Crystal record: ScRh4Ga3 (R-3m)

The starting structure is a guess, made by putting other elements into another crystal's structure, and relaxing or resizing it with learned potentials.

We optimised the atoms and lattice with plane-wave r2SCAN in our DFT code, keeping the symmetry. We then ran the hybrid HSE06 (our DFT code) on the result. For comparison we relaxed it with PBEsol (our DFT code) and the machine-learned potential PET-OMat-S.

Computing times, on virtual CPUs of a shared AMD EPYC server
Method | k-points | One run
r2SCAN (our DFT code) | 9×9×9 | 73 s on 1 CPU
r2SCAN (VASP) | 9×9×9 | not given
PBEsol (our DFT code) | 9×9×9 | 36 s on 1 CPU
r2SCAN+SOC (our DFT code) | 9×9×9 | 63 s on 2 CPUs
HSE06 (our DFT code) | 9×9×9 | 42 s on 12 CPUs
HSEsol (our DFT code) | 9×9×9 | 58 s on 12 CPUs
PET-OMat-S | n/a | under 1 s on 1 CPU
One run is the wall time to compute the 8-atom cell from scratch, at fixed geometry with those k-points, plus any analysis of its bands, orbitals and charges, which differs between methods.

HSE06 tends to make a metal's bands too wide and its moments too large, so a GGA is often nearer to measurement. The density of states is a broadened average over interpolated bands, and can be 20% or more from the value at the Fermi level itself.

The crystal is trigonal (R-3m). Its primitive cell in fractional coordinates:
a, b, c = 4.321, 4.321, 7.431 Å; α, β, γ = 106.9°, 106.9°, 60°
Sc 0 0 0
Ga 0.5 0.5 0.5
Ga 0.2521 0.2521 0.7563
Ga 0.7479 0.7479 0.2437
Rh 0.1284 0.1284 0.3851
Rh 0.8716 0.8716 0.6149
Rh 0.3798 0.3798 0.1395
Rh 0.6202 0.6202 0.8605

Property | r2SCAN | HSE06 | PBEsol | PET-OMat-S
Formation energy (eV/atom) | −0.903 | n/a | −0.863 | −0.823
Volume per atom (Å³) | 14.15 | n/a | 13.97 | 14.57
Bulk modulus (GPa) | n/a | n/a | 198 | 168
Density of states at E_F (states/eV per atom) | 0.28 | 0.20 | 0.30 | n/a
Shear modulus (GPa) | n/a | n/a | 81 | 63
Debye temperature from elasticity (K) | n/a | n/a | 395 | 353
Highest phonon at Γ (cm⁻¹) | n/a | n/a | 270 | 258

It has no band gap in r2SCAN. It has none in HSE06 or HSEsol either.

At 0 K, PBEsol finds no imaginary vibration at the zone centre.